Relaxed structures: Pnma CaTiO3(001) on F-43m BP(110)

1 cell of CaTiO3(001) on 3 of BP(110), with [100] along [1-1-2]; the film is strained by +2.9% and +1.8% in the plane and −1.6% along its normal. The learned potential PET-MAD placed the film on the substrate, for up to three pairs of terminations. DFT then relaxed up to 6 Å on each side of the interface, with the rest of the substrate held and the rest of the film rigid, and the same atoms of each slab alone.

The interface (42 B, 14 Ca, 42 O, 42 P and 14 Ti atoms), relaxed in r2SCAN+rVV10:
154
Lattice="3.201 4.527 0 -6.4021 4.527 0 0 0 53.76" pbc="T T F"
P 0 1.087 6.916
P -3.201 5.614 6.916
P 0 5.614 6.916
B -1.599 2.029 7.387
B -4.801 6.556 7.387
B -1.599 6.556 7.387
B 0 0.004 8.635
B -3.201 4.531 8.635
B 0 4.531 8.635
P -4.801 3.427 8.658
P -1.6 3.427 8.658
P 1.601 3.427 8.658
P 0.001 1.128 10.255
B -1.599 2.262 10.268
P -3.2 5.655 10.255
P 0.001 5.655 10.255
B -4.801 6.789 10.268
B -1.6 6.789 10.268
B 0 0 11.862
P -4.802 3.395 11.862
P -1.601 3.395 11.862
P 1.601 3.395 11.862
B -3.201 4.527 11.862
B 0 4.527 11.862
P 0 1.132 13.462
B -1.6 2.264 13.462
B 1.6 2.263 13.462
P -3.201 5.659 13.462
P 0 5.659 13.462
B -1.601 6.79 13.462
B 0 0 15.063
P -4.802 3.395 15.063
P -1.601 3.395 15.063
P 1.601 3.395 15.063
B -3.201 4.527 15.063
B 0 4.527 15.063
P 0 1.132 16.663
B -1.6 2.264 16.663
B 1.6 2.263 16.663
P -3.201 5.659 16.663
P 0 5.659 16.663
B -1.601 6.79 16.663
B 0 0 18.264
P -4.802 3.395 18.264
P -1.601 3.395 18.264
P 1.601 3.395 18.264
B -3.201 4.527 18.264
B 0 4.527 18.264
P 0 1.132 19.864
B -1.6 2.264 19.864
B 1.6 2.263 19.864
P -3.201 5.659 19.864
P 0 5.659 19.864
B -1.601 6.79 19.864
B 0 0 21.465
P -4.802 3.395 21.465
P -1.601 3.395 21.465
P 1.601 3.395 21.465
B -3.201 4.527 21.465
B 0 4.527 21.465
B -1.6 6.791 23.048
P 0.005 1.137 23.068
B -1.603 2.258 23.065
P -3.2 5.661 23.066
P -0.006 5.653 23.078
B -4.796 6.797 23.071
P -1.594 7.916 24.635
P -1.615 3.386 24.671
P 1.608 3.417 24.673
B -6.386 4.537 24.67
B -3.207 4.528 24.669
B -0.003 4.513 24.689
B -1.589 6.766 26.196
P 0.021 1.166 26.264
B -1.625 2.211 26.251
B 1.624 2.31 26.275
P -0.03 5.607 26.337
P -3.211 5.693 26.258
P -1.659 3.422 27.742
P -1.587 7.856 27.754
P 1.639 3.419 27.928
B -0.051 4.439 27.939
B -6.261 4.584 27.874
B -3.229 4.568 27.858
O 0.461 0.853 29.066
O -1.912 2.656 29.172
O -3.222 5.194 29.235
Ti -4.58 6.312 30.005
Ca 1.714 5.132 30.161
Ti -1.091 4.043 30.321
Ca -4.292 3.188 30.386
O 0.385 3.133 30.723
O -3.332 7.484 31.136
O -0.605 5.645 31.181
O -4.918 5.221 31.623
O -2.268 3.424 31.699
O 1.964 5.353 32.429
Ti -2.931 8.617 32.721
Ca -2.819 5.491 32.761
Ti 0.289 6.371 32.835
Ca 0.171 2.7 32.975
O -1.375 7.407 33.124
O -0.395 4.878 33.846
O -4.066 7.471 33.841
O -2.002 2.607 34.332
O -5.664 5.223 34.299
O -2.961 5.147 35.043
Ti -1.3 4.106 35.417
Ca 1.751 5.029 35.357
Ti -4.5 6.37 35.418
Ca -4.35 3.181 35.478
O 0.363 3.062 35.791
O -0.608 5.597 36.505
O -3.322 7.523 36.5
O -2.206 3.333 36.967
O -4.92 5.257 36.969
O 1.963 5.325 37.681
Ca -2.749 5.444 37.996
Ca 0.152 2.765 38.116
Ti 0.301 6.369 38.056
Ti -2.9 8.634 38.055
O -1.36 7.412 38.428
O -0.389 4.878 39.142
O -4.077 7.479 39.139
O -1.992 2.615 39.604
O -5.68 5.218 39.605
O -2.961 5.147 40.318
Ca 1.751 5.029 40.631
Ti -1.3 4.106 40.692
Ti -4.5 6.37 40.693
Ca -4.35 3.181 40.752
O 0.363 3.062 41.065
O -0.608 5.597 41.78
O -3.322 7.523 41.775
O -2.21 3.334 42.249
O -4.921 5.254 42.248
O 1.983 5.348 42.993
Ca -2.738 5.466 43.257
Ca 0.164 2.781 43.363
Ti 0.332 6.434 43.358
Ti -2.857 8.69 43.353
O -1.381 7.382 43.68
O -0.501 4.824 44.303
O -4.086 7.356 44.299
O -2.165 2.59 44.938
O -5.643 5.049 44.937
Ti -1.111 4.299 45.92
O -2.998 5.101 45.86
Ti -4.375 6.607 45.916
Ca -4.393 3.129 45.963
Ca 1.966 5.331 46.138
O 0.194 2.824 46.243
O -0.346 5.557 46.864
O -3.451 7.752 46.861

The strained slab of Pnma CaTiO3(001) alone (14 Ca, 42 O and 14 Ti atoms), relaxed in r2SCAN+rVV10:
70
Lattice="3.201 4.527 0 -6.4021 4.527 0 0 0 30.72" pbc="T T F"
O -2.224 2.718 6.554
O -5.519 5.044 6.552
O -2.765 5.44 7.201
Ca -1.338 7.466 7.295
Ti -1.458 3.967 7.509
Ca 1.81 5.141 7.461
Ti -4.599 6.185 7.507
O 0.418 3.152 7.574
O -0.396 5.663 8.469
O -3.344 7.74 8.469
O -2.069 3.432 9.122
O -4.893 5.423 9.117
O -1.178 0.873 9.743
Ca -2.752 5.486 10.051
Ti 0.251 6.374 10.077
Ti -2.966 8.649 10.059
Ca 0.153 2.796 10.156
O -1.345 7.423 10.413
O -4.061 7.522 11.148
O -0.367 4.913 11.153
O -1.979 2.651 11.655
O -5.651 5.25 11.658
O -2.959 5.169 12.342
Ti -1.297 4.128 12.716
Ca 1.754 5.051 12.656
Ti -4.498 6.392 12.717
Ca -4.348 3.203 12.777
O 0.365 3.084 13.089
O -0.606 5.619 13.804
O -3.319 7.545 13.799
O -2.204 3.354 14.266
O -4.917 5.279 14.268
O 1.966 5.347 14.98
Ca -2.747 5.466 15.295
Ca 0.154 2.787 15.415
Ti 0.303 6.391 15.355
Ti -2.898 8.655 15.354
O -1.358 7.434 15.727
O -0.387 4.899 16.442
O -4.075 7.501 16.438
O -1.989 2.637 16.903
O -5.678 5.24 16.904
O -2.959 5.169 17.617
Ca 1.754 5.051 17.93
Ti -1.297 4.128 17.991
Ti -4.498 6.392 17.992
Ca -4.348 3.203 18.051
O 0.365 3.084 18.364
O -0.606 5.619 19.078
O -3.319 7.545 19.074
O -2.208 3.355 19.548
O -4.918 5.276 19.547
O 1.985 5.37 20.292
Ca -2.736 5.488 20.556
Ca 0.166 2.803 20.662
Ti 0.335 6.456 20.657
Ti -2.855 8.712 20.652
O -1.379 7.404 20.979
O -0.498 4.845 21.602
O -4.084 7.378 21.598
O -2.162 2.611 22.237
O -5.641 5.071 22.236
Ti -1.108 4.321 23.219
O -2.996 5.122 23.159
Ti -4.372 6.629 23.215
Ca -4.391 3.151 23.262
Ca 1.969 5.353 23.437
O 0.197 2.845 23.542
O -0.343 5.579 24.163
O -3.449 7.774 24.16
